Relaxed structures: IrCu5

Biaxial strain was applied to IrCu5 in the (10-10) plane. Positive strain is tensile. Indices refer to the conventional cell of the ordered crystal (R32). On the hexagonal axes of the simpler crystal in which Cu and Ir aren't told apart, (10-10) is of the type {11-20}. The atoms and the rest of the lattice relaxed, so that the only stress is the imposed one.

IrCu5 (R32), relaxed in r2SCAN+SOC:
{"group": "R32", "cell": {"a": 4.45, "c": 12.679}, "sites": [["Cu", "6c", 0, 0, 0.3332], ["Cu", "9e", 0, 0.3331, 0.5], ["Ir", "3a", 0, 0, 0]]}

IrCu5 (R32), relaxed in HSE12s:
{"group": "R32", "cell": {"a": 4.504, "c": 12.794}, "sites": [["Cu", "6c", 0, 0, 0.3335], ["Cu", "9e", 0, 0.335, 0.5], ["Ir", "3a", 0, 0, 0]]}

IrCu5 (R32), -0.75% biaxial strain in the (10-10) plane, relaxed in r2SCAN:
{"group": "C2", "cell": {"a": 7.773, "b": 4.418, "c": 4.93, "beta": 121.77}, "sites": [["Cu", "2b", 0, 0.1651, 0.5], ["Cu", "4c", 0.1659, 0.6641, 0.499], ["Cu", "4c", 0.1677, 0.5021, 0.0005], ["Ir", "2a", 0, 0.0026, 0]]}

IrCu5 (R32), -0.75% biaxial strain in the (10-10) plane, relaxed in PBEsol:
{"group": "C2", "cell": {"a": 7.742, "b": 4.4, "c": 4.909, "beta": 121.77}, "sites": [["Cu", "2b", 0, 0.1651, 0.5], ["Cu", "4c", 0.1659, 0.6641, 0.499], ["Cu", "4c", 0.1677, 0.502, 0.0007], ["Ir", "2a", 0, 0.0025, 0]]}

IrCu5 (R32), -0.75% biaxial strain in the (10-10) plane, relaxed in HSE06:
{"group": "C2", "cell": {"a": 7.847, "b": 4.461, "c": 4.972, "beta": 121.79}, "sites": [["Cu", "2b", 0, 0.1638, 0.5], ["Cu", "4c", 0.1666, 0.6648, 0.499], ["Cu", "4c", 0.1674, 0.5021, 0.9999], ["Ir", "2a", 0, 0.0025, 0]]}

IrCu5 (R32), -0.75% biaxial strain in the (10-10) plane, relaxed in HSE12s:
{"group": "C2", "cell": {"a": 7.863, "b": 4.47, "c": 4.981, "beta": 121.81}, "sites": [["Cu", "2b", 0, 0.1633, 0.5], ["Cu", "4c", 0.1668, 0.6648, 0.4989], ["Cu", "4c", 0.1673, 0.5022, 0.9999], ["Ir", "2a", 0, 0.0026, 0]]}

IrCu5 (R32), -1.5% biaxial strain in the (10-10) plane, relaxed in r2SCAN:
{"group": "C2", "cell": {"a": 7.847, "b": 4.384, "c": 4.918, "beta": 122.24}, "sites": [["Cu", "2b", 0, 0.163, 0.5], ["Cu", "4c", 0.1651, 0.6611, 0.4979], ["Cu", "4c", 0.1687, 0.5046, 0.0009], ["Ir", "2a", 0, 0.0056, 0]]}

IrCu5 (R32), -1.5% biaxial strain in the (10-10) plane, relaxed in PBEsol:
{"group": "C2", "cell": {"a": 7.814, "b": 4.367, "c": 4.898, "beta": 122.24}, "sites": [["Cu", "2b", 0, 0.1631, 0.5], ["Cu", "4c", 0.1651, 0.6613, 0.4978], ["Cu", "4c", 0.1688, 0.5044, 0.0011], ["Ir", "2a", 0, 0.0055, 0]]}

IrCu5 (R32), -1.5% biaxial strain in the (10-10) plane, relaxed in HSE06:
{"group": "C2", "cell": {"a": 7.918, "b": 4.427, "c": 4.96, "beta": 122.26}, "sites": [["Cu", "2b", 0, 0.1617, 0.5], ["Cu", "4c", 0.1659, 0.6618, 0.4978], ["Cu", "4c", 0.1683, 0.5046, 0.0003], ["Ir", "2a", 0, 0.0055, 0]]}

IrCu5 (R32), -1.5% biaxial strain in the (10-10) plane, relaxed in HSE12s:
{"group": "C2", "cell": {"a": 7.934, "b": 4.436, "c": 4.968, "beta": 122.27}, "sites": [["Cu", "2b", 0, 0.1612, 0.5], ["Cu", "4c", 0.1661, 0.6618, 0.4977], ["Cu", "4c", 0.1683, 0.5048, 0.0002], ["Ir", "2a", 0, 0.0057, 0]]}

IrCu5 (R32), -2.25% biaxial strain in the (10-10) plane, relaxed in r2SCAN:
{"group": "C2", "cell": {"a": 7.932, "b": 4.351, "c": 4.909, "beta": 122.76}, "sites": [["Cu", "2b", 0, 0.1602, 0.5], ["Cu", "4c", 0.1642, 0.6576, 0.4964], ["Cu", "4c", 0.1699, 0.5076, 0.0013], ["Ir", "2a", 0, 0.0094, 0]]}

IrCu5 (R32), -2.25% biaxial strain in the (10-10) plane, relaxed in PBEsol:
{"group": "C2", "cell": {"a": 7.899, "b": 4.333, "c": 4.889, "beta": 122.76}, "sites": [["Cu", "2b", 0, 0.1605, 0.5], ["Cu", "4c", 0.1643, 0.658, 0.4964], ["Cu", "4c", 0.17, 0.5073, 0.0015], ["Ir", "2a", 0, 0.009, 0]]}

IrCu5 (R32), -2.25% biaxial strain in the (10-10) plane, relaxed in r2SCAN+SOC:
{"group": "C2", "cell": {"a": 7.93, "b": 4.35, "c": 4.911, "beta": 122.74}, "sites": [["Cu", "2b", 0, 0.1602, 0.5], ["Cu", "4c", 0.1642, 0.6576, 0.4964], ["Cu", "4c", 0.1699, 0.5076, 0.0014], ["Ir", "2a", 0, 0.0094, 0]]}

IrCu5 (R32), -2.25% biaxial strain in the (10-10) plane, relaxed in HSE06:
{"group": "C2", "cell": {"a": 8.001, "b": 4.393, "c": 4.95, "beta": 122.77}, "sites": [["Cu", "2b", 0, 0.159, 0.5], ["Cu", "4c", 0.165, 0.6583, 0.4964], ["Cu", "4c", 0.1694, 0.5076, 0.0007], ["Ir", "2a", 0, 0.0092, 0]]}

IrCu5 (R32), -2.25% biaxial strain in the (10-10) plane, relaxed in HSE12s:
{"group": "C2", "cell": {"a": 8.017, "b": 4.403, "c": 4.958, "beta": 122.78}, "sites": [["Cu", "2b", 0, 0.1585, 0.5], ["Cu", "4c", 0.1652, 0.6582, 0.4962], ["Cu", "4c", 0.1693, 0.5079, 0.0006], ["Ir", "2a", 0, 0.0094, 0]]}

IrCu5 (R32), -2.25% biaxial strain in the (10-10) plane, other dimensions held, relaxed in r2SCAN:
{"group": "C2", "cell": {"a": 7.709, "b": 4.351, "c": 4.862, "beta": 121.9}, "sites": [["Cu", "2b", 0, 0.1654, 0.5], ["Cu", "4c", 0.1649, 0.6621, 0.4986], ["Cu", "4c", 0.1684, 0.5032, 0.0016], ["Ir", "2a", 0, 0.0039, 0]]}

IrCu5 (R32), -2.25% biaxial strain in the (10-10) plane, other dimensions held, relaxed in PBEsol:
{"group": "C2", "cell": {"a": 7.678, "b": 4.333, "c": 4.843, "beta": 121.91}, "sites": [["Cu", "2b", 0, 0.1654, 0.5], ["Cu", "4c", 0.165, 0.6622, 0.4986], ["Cu", "4c", 0.1685, 0.5032, 0.0016], ["Ir", "2a", 0, 0.0039, 0]]}

IrCu5 (R32), -2.25% biaxial strain in the (10-10) plane, other dimensions held, relaxed in HSE06:
{"group": "C2", "cell": {"a": 7.785, "b": 4.393, "c": 4.905, "beta": 121.94}, "sites": [["Cu", "2b", 0, 0.1643, 0.5], ["Cu", "4c", 0.1655, 0.6626, 0.4985], ["Cu", "4c", 0.1681, 0.5033, 0.001], ["Ir", "2a", 0, 0.0039, 0]]}

IrCu5 (R32), -2.25% biaxial strain in the (10-10) plane, other dimensions held, relaxed in HSE12s:
{"group": "C2", "cell": {"a": 7.801, "b": 4.403, "c": 4.913, "beta": 121.95}, "sites": [["Cu", "2b", 0, 0.164, 0.5], ["Cu", "4c", 0.1656, 0.6626, 0.4984], ["Cu", "4c", 0.1681, 0.5034, 0.001], ["Ir", "2a", 0, 0.0041, 0]]}
